Relaxed structures from a DFT study of these cases:
- a Si dangling bond (backed by three O) with added F near the interface of SiO2 on Si(001)
- a Si dangling bond (backed by three O) near the interface of SiO2 on Si(001)

They can include metastable forms and reference structures, such as a clean host or a free molecule. Learned potentials proposed many of the starting structures, and made any amorphous part.

A periodic cell (FH6O86Si166, charge -1), relaxed in HSE06:
259
Lattice="12.1738 0 0 0 12.1738 0 -0.3008 0.1299 29.8115" pbc="T T T"
O 0.948 8.34 0.028
O 5.961 6.091 0.128
Si 9.355 11.277 0.121
O 3.814 1.391 0.248
Si 2.446 8.966 0.392
O 10.418 10.129 0.506
Si 2.26 0.935 0.552
Si 4.468 5.569 0.637
Si 11.707 7.696 0.649
Si 7.115 10.583 0.648
Si 5.291 1.936 0.712
Si 7.449 6.635 0.685
Si 11.897 3.926 0.759
Si 9.55 3.309 0.921
O 9.853 0.34 1.018
Si 2.318 10.993 1.689
Si 3.506 7.36 1.821
Si 6.11 0.094 1.941
Si 7.195 8.606 1.948
Si 10.899 9.453 1.939
Si 1.109 2.446 1.961
Si 12.089 5.889 2.001
Si 4.811 3.755 2.074
Si 8.403 4.991 2.056
Si 9.649 1.415 2.234
Si 5.311 8.026 3.245
Si 0.513 10.43 3.175
Si 4.167 11.573 3.154
Si 2.911 3.157 3.322
Si 1.758 6.66 3.265
Si 9.03 9.109 3.344
Si 6.629 4.302 3.42
Si 10.238 5.574 3.402
Si 7.796 0.704 3.45
Si 11.575 1.794 3.457
Si 3.536 1.235 4.565
Si 5.979 6.197 4.647
Si 1.119 8.564 4.552
Si 4.742 9.819 4.636
Si 10.867 3.692 4.697
Si 2.356 4.935 4.726
Si 8.432 10.976 4.681
Si 12.117 12.122 4.731
Si 7.192 2.499 4.797
Si 9.643 7.361 4.773
Si 1.771 0.625 6.021
Si 5.319 1.849 6.025
Si 0.511 4.322 6.048
Si 4.191 5.546 6.044
Si 11.515 7.988 6.027
Si 2.921 9.172 5.98
Si 6.583 10.383 6.018
Si 9.054 3.089 6.081
Si 7.788 6.753 6.064
Si 10.252 11.571 6.054
Si 5.973 0.037 7.381
Si 9.657 1.245 7.399
Si 1.133 2.471 7.368
Si 4.764 3.692 7.383
Si 8.417 4.919 7.413
Si 12.091 6.15 7.393
Si 3.557 7.37 7.383
Si 7.192 8.575 7.414
Si 10.869 9.771 7.424
Si 2.347 10.982 7.385
Si 7.809 0.655 8.733
Si 11.483 1.874 8.74
Si 2.945 3.094 8.74
Si 10.258 5.537 8.746
Si 1.742 6.741 8.749
Si 6.588 4.288 8.756
Si 5.377 7.955 8.771
Si 9.03 9.16 8.774
Si 0.519 10.411 8.76
Si 4.16 11.589 8.75
Si -0.089 0.071 10.114
Si 3.549 1.262 10.092
Si 7.219 2.475 10.111
Si 10.885 3.708 10.102
Si 2.361 4.914 10.111
Si 5.974 6.107 10.131
Si 9.623 7.318 10.132
Si 1.111 8.564 10.09
Si 4.774 9.782 10.118
Si 8.422 11.015 10.098
Si 5.379 1.863 11.446
Si 11.464 7.94 11.45
Si 2.936 9.151 11.44
Si 1.732 0.677 11.477
Si 9.049 3.119 11.46
Si 0.554 4.289 11.467
Si 4.159 5.507 11.519
Si 7.802 6.69 11.506
Si 6.599 10.416 11.46
Si 10.243 11.647 11.452
Si 5.987 0.07 12.828
Si 9.662 1.318 12.819
Si -0.049 6.116 12.799
Si 3.52 7.359 12.849
Si 7.176 8.564 12.778
Si 10.816 9.783 12.754
Si 2.321 10.977 12.76
Si 1.175 2.498 12.887
Si 4.794 3.652 12.853
Si 8.431 4.875 12.915
Si 8.976 9.22 14.107
Si 0.485 10.335 14.071
Si 4.129 11.572 14.122
Si 7.814 0.777 14.167
Si 11.481 1.922 14.203
Si 10.341 5.527 14.177
Si 1.721 6.702 14.239
Si 5.363 7.995 14.156
Si 3.036 3.02 14.286
Si 6.571 4.231 14.284
Si 9.706 7.422 15.419
Si 8.351 11.084 15.426
Si -0.112 12.165 15.394
Si 5.965 6.177 15.476
Si 1.041 8.556 15.537
Si 4.763 9.803 15.533
Si 3.592 1.113 15.626
Si 10.916 3.735 15.632
Si 2.486 4.901 15.597
Si 7.125 2.403 15.774
Si 7.928 6.622 16.641
Si 10.273 11.444 16.7
Si 1.764 0.116 16.782
Si 2.822 9.36 16.799
Si 6.418 10.958 16.767
Si 8.883 3.586 16.889
Si 0.672 4.336 16.944
Si 11.248 8.465 16.872
Si 5.508 1.06 17.047
Si 4.293 5.583 16.992
O 8.302 5.102 17.113
O 10.73 9.962 17.219
O 2.3 10.828 17.268
O 0.402 5.788 17.622
H 4.782 4.343 17.663
H 10.036 0.151 17.872
O 7.836 7.659 17.89
O 3.051 8.406 18.112
O 6.873 10.172 18.14
O 1.222 0.782 18.155
O 1.015 3.347 18.187
O 9.248 3.162 18.423
O 11.348 7.856 18.378
Si 4.122 7.297 18.638
Si 6.997 8.699 18.798
Si 11.749 6.382 18.878
O 5.516 8.08 18.904
Si 1.56 2.081 19.041
O 10.417 5.5 19.066
O 3.16 2.192 19.222
Si 4.548 1.292 19.292
Si 9.673 4.182 19.621
O 4.302 12.018 19.881
O 3.735 6.639 20.068
H 2.252 11.019 20.088
O 5.582 2.181 20.187
O 0.499 6.43 20.177
O 7.786 8.841 20.191
O 0.733 1.955 20.425
O 8.391 4.672 20.439
O 10.726 3.402 20.521
O 6.06 5.735 20.819
O 10.535 0.857 21.127
O 7.952 1.468 21.072
O 8.648 11.15 21.142
Si 3.25 11.236 21.148
Si 11.498 2.166 21.179
Si 4.665 6.363 21.374
Si 6.502 2.037 21.504
Si 7.251 4.931 21.534
Si 8.127 9.673 21.537
Si 9.053 0.442 21.649
O 4.452 10.179 21.575
Si 0.643 6.944 21.704
O 1.909 7.869 21.968
H 1.897 8.849 22.039
O 3.284 0.41 22.122
O 6.725 3.519 22.117
O 11.422 7.664 22.071
O 5.03 7.696 22.186
F 2.146 10.436 22.217
O 3.982 5.233 22.307
O 9.306 9.028 22.405
O 6.82 9.669 22.457
O 5.815 1.097 22.633
O 0.781 5.602 22.608
Si 5.26 9.251 22.569
O 11.74 2.602 22.718
O 7.775 5.822 22.783
Si 4.264 1.126 23.143
O 3.856 2.69 23.175
O 9.98 4.572 23.207
Si 10.442 8.238 23.192
O 8.99 0.549 23.267
Si 3.867 4.234 23.566
Si 10.993 3.49 23.842
Si 8.97 5.655 23.852
O 9.751 7.048 24.058
Si 1.071 5.281 24.153
O 11.272 9.16 24.238
O 4.949 9.413 24.172
O 2.472 4.532 24.317
O 11.235 0.228 24.504
O 4.18 0.443 24.63
Si 9.798 0.945 24.594
O -0.076 4.277 24.718
O 5.043 4.516 24.656
O 10.071 2.527 24.753
O 1.076 6.65 25.001
O 1.632 12.005 24.965
O 4.786 7.048 25.16
O 8.433 5.136 25.281
Si 5.4 8.516 25.436
O 7.025 8.511 25.623
Si 0.174 12.153 25.628
Si 3.041 12.274 25.717
Si 4.945 5.604 25.845
Si 11.155 9.372 25.841
O 8.997 0.475 25.897
O 9.562 9.415 26.111
O 11.893 10.744 26.326
Si 1.093 7.359 26.445
O 2.231 8.507 26.483
O 0.282 1.306 26.601
O 11.845 8.125 26.635
Si 8.045 9.268 26.626
O 2.883 1.384 26.712
Si 7.76 5.074 26.736
O 6.287 5.722 26.728
O 3.256 11.006 26.698
O 3.702 5.21 26.783
O 7.442 10.757 26.847
O 4.777 8.992 26.863
O 7.476 3.552 27.192
Si 3.28 9.485 27.223
Si 8.254 12.107 27.196
Si 1.546 1.918 27.453
O 1.747 3.538 27.63
O 1.388 6.191 27.551
O 7.257 1.042 27.8
Si 2.479 4.996 27.798
O 8.715 5.876 27.78
O 8.145 8.472 28.031
Si 7.28 2.532 28.418
O 9.31 11.748 28.37
Si 8.718 7.159 28.796
O 2.972 9.397 28.82
O 1.281 1.216 28.895
H -0.181 4.29 29.161
H 6.019 10.495 29.225
O 5.887 2.628 29.26
O 3.142 5.178 29.274
O 10.239 7.436 29.349
O 8.541 2.829 29.377
